Relaxed structures: Imm2 Cu2GeTe3(010) on P42/mnm TiO2(110)

3 cells of Cu2GeTe3(010) on 4 of TiO2(110), with [001] along [001]; the film is strained by +1.1% and +0.5% in the plane and −0.5% along its normal. The learned potential PET-MAD placed the film on the substrate, for up to three pairs of terminations. DFT then relaxed up to 6 Å on each side of the interface, with the rest of the substrate held and the rest of the film rigid, and the same atoms of each slab alone.

The interface (12 Cu, 6 Ge, 96 O, 18 Te and 48 Ti atoms), relaxed in r2SCAN+rVV10:
180
Lattice="5.9148 0 0 0 12.9754 0 0 0 44.8" pbc="T T F"
O 0.01 6.484 6.559
O 2.968 6.484 6.559
O 0.01 12.972 6.559
O 2.968 12.972 6.559
Ti 1.497 0.003 7.621
Ti 4.454 0.003 7.621
Ti 1.497 6.491 7.621
Ti 4.454 6.491 7.621
O 1.484 2.026 7.687
O 4.441 2.026 7.687
O 1.485 4.46 7.693
O 4.442 4.46 7.693
O 1.484 8.514 7.687
O 4.441 8.514 7.687
O 1.485 10.948 7.693
O 4.442 10.948 7.693
Ti 0.004 3.245 8.015
Ti 2.961 3.245 8.015
Ti 0.004 9.732 8.015
Ti 2.961 9.732 8.015
O 0 0.003 9.098
O 2.958 0.003 9.098
O 0 6.491 9.098
O 2.958 6.491 9.098
O 0 3.242 9.812
O 2.957 3.242 9.812
O 0 9.73 9.812
O 2.957 9.73 9.812
Ti 0.012 -0.001 10.95
Ti 2.969 -0.001 10.95
Ti 0.012 6.487 10.95
Ti 2.969 6.487 10.95
O 1.478 1.298 11.059
O 4.436 1.298 11.059
O 1.478 5.187 11.058
O 4.435 5.187 11.058
O 1.478 7.786 11.059
O 4.436 7.786 11.059
O 1.478 11.675 11.058
O 4.435 11.675 11.058
Ti 1.478 3.243 11.17
Ti 4.436 3.243 11.17
Ti 1.478 9.731 11.17
Ti 4.436 9.731 11.17
O 0 3.244 12.346
O 2.957 3.244 12.346
O 0 9.732 12.346
O 2.957 9.732 12.346
O 0 0 13.05
O 2.957 0 13.05
O 0 6.488 13.05
O 2.957 6.488 13.05
Ti 1.479 0 14.32
Ti 4.436 0 14.32
O 1.479 1.974 14.32
O 4.436 1.974 14.32
Ti 0 3.244 14.32
Ti 2.957 3.244 14.32
O 1.479 4.514 14.32
O 4.436 4.514 14.32
Ti 1.479 6.488 14.32
Ti 4.436 6.488 14.32
O 1.479 8.462 14.32
O 4.436 8.462 14.32
Ti 0 9.732 14.32
Ti 2.957 9.732 14.32
O 1.479 11.001 14.32
O 4.436 11.001 14.32
O 0 0 15.59
O 2.957 0 15.59
O 0 6.488 15.59
O 2.957 6.488 15.59
O 0 3.244 16.294
O 2.957 3.244 16.294
O 0 9.732 16.294
O 2.957 9.732 16.294
Ti 0 0 17.564
Ti 2.957 0 17.564
O 1.479 1.27 17.564
O 4.436 1.27 17.564
Ti 1.479 3.244 17.564
Ti 4.436 3.244 17.564
O 1.479 5.218 17.564
O 4.436 5.218 17.564
Ti 0 6.488 17.564
Ti 2.957 6.488 17.564
O 1.479 7.758 17.564
O 4.436 7.758 17.564
Ti 1.479 9.732 17.564
Ti 4.436 9.732 17.564
O 1.479 11.705 17.564
O 4.436 11.705 17.564
O 0 3.244 18.834
O 2.957 3.244 18.834
O 0 9.732 18.834
O 2.957 9.732 18.834
O 0 0 19.538
O 2.957 0 19.538
O 0 6.488 19.538
O 2.957 6.488 19.538
Ti 1.477 0.027 20.729
Ti 4.437 0.028 20.728
Ti 1.478 6.508 20.73
Ti 4.437 6.508 20.728
O 1.479 1.949 20.805
O 4.435 1.951 20.804
O 1.478 4.543 20.807
O 4.435 4.542 20.806
O 1.481 8.441 20.825
O 4.439 8.442 20.821
O 1.48 11.025 20.826
O 4.439 11.024 20.823
Ti 2.956 3.264 20.884
Ti 5.912 3.264 20.884
Ti 2.959 9.749 20.915
Ti 5.914 9.753 20.891
O 2.961 0.005 22.088
O 5.912 0.003 22.101
O 2.961 6.487 22.09
O 5.912 6.492 22.101
O 5.912 3.245 22.75
O 2.952 3.245 22.755
O 0.002 9.732 22.792
O 2.971 9.732 22.8
Ti 2.96 0 23.886
Ti 0 6.493 23.906
Ti 2.959 6.487 23.887
Ti 0 12.972 23.906
O 1.478 1.211 24.206
O 4.434 1.215 24.204
Ti 1.462 3.243 24.172
Ti 4.418 3.244 24.212
O 1.477 5.277 24.207
O 4.435 5.273 24.204
O 1.491 7.722 24.186
O 4.43 7.712 24.23
Ti 1.452 9.732 24.194
O 1.491 11.742 24.183
O 4.43 11.751 24.227
Ti 4.433 9.732 24.255
O 2.936 3.244 25.284
O 5.906 3.242 25.255
O 0.009 9.734 25.313
O 2.949 9.735 25.385
Cu 2.659 9.754 27.416
Te 1.337 11.952 27.546
Te 1.336 7.556 27.555
Te 1.505 3.27 27.84
Cu 2.485 1.043 28.273
Cu 2.486 5.494 28.284
Te 4.217 9.757 29.541
Te 4.393 1.078 29.837
Te 4.394 5.46 29.844
Ge 0.053 7.653 29.787
Ge 0.054 11.862 29.781
Ge 0.091 3.269 29.929
Cu 2.943 9.759 31.78
Cu 2.861 1.071 31.893
Cu 2.858 5.468 31.896
Te 1.512 7.639 31.967
Te 1.511 11.878 31.964
Te 1.562 3.269 32.062
Te 4.476 1.109 33.874
Te 4.476 5.434 33.874
Te 4.476 9.759 33.874
Cu 5.828 3.271 33.959
Cu 5.828 7.596 33.959
Cu 5.828 11.921 33.959
Te 1.429 3.271 36.025
Te 1.429 7.596 36.025
Te 1.429 11.921 36.025
Ge 3.05 1.108 36.06
Ge 3.05 5.433 36.06
Ge 3.05 9.759 36.06
Cu 5.404 3.266 37.603
Cu 5.404 7.591 37.603
Cu 5.404 11.916 37.603
Te 4.32 1.106 38.292
Te 4.32 5.431 38.292
Te 4.32 9.756 38.292

The strained slab of Imm2 Cu2GeTe3(010) alone (12 Cu, 6 Ge and 18 Te atoms), relaxed in r2SCAN+rVV10:
36
Lattice="5.9148 0 0 0 12.9754 0 0 0 24" pbc="T T F"
Te 1.398 3.276 6.642
Te 1.398 7.601 6.642
Te 1.398 11.926 6.642
Cu 2.478 1.113 7.301
Cu 2.478 5.439 7.301
Cu 2.478 9.764 7.3
Te 4.378 1.114 8.904
Ge 0.105 3.276 8.863
Te 4.378 5.439 8.904
Ge 0.105 7.601 8.863
Te 4.378 9.764 8.904
Ge 0.105 11.927 8.863
Cu 2.882 1.114 10.979
Cu 2.881 5.439 10.979
Cu 2.881 9.764 10.979
Te 1.537 3.277 11.058
Te 1.537 7.602 11.058
Te 1.537 11.927 11.058
Te 4.492 1.113 12.966
Cu 5.845 3.274 13.05
Te 4.492 5.438 12.966
Cu 5.845 7.6 13.05
Te 4.492 9.763 12.966
Cu 5.845 11.925 13.05
Te 1.445 3.274 15.116
Te 1.445 7.6 15.116
Te 1.445 11.925 15.116
Ge 3.067 1.112 15.152
Ge 3.067 5.437 15.152
Ge 3.067 9.762 15.152
Cu 5.42 3.27 16.694
Cu 5.42 7.595 16.694
Cu 5.42 11.92 16.694
Te 4.337 1.11 17.384
Te 4.337 5.435 17.384
Te 4.337 9.76 17.384
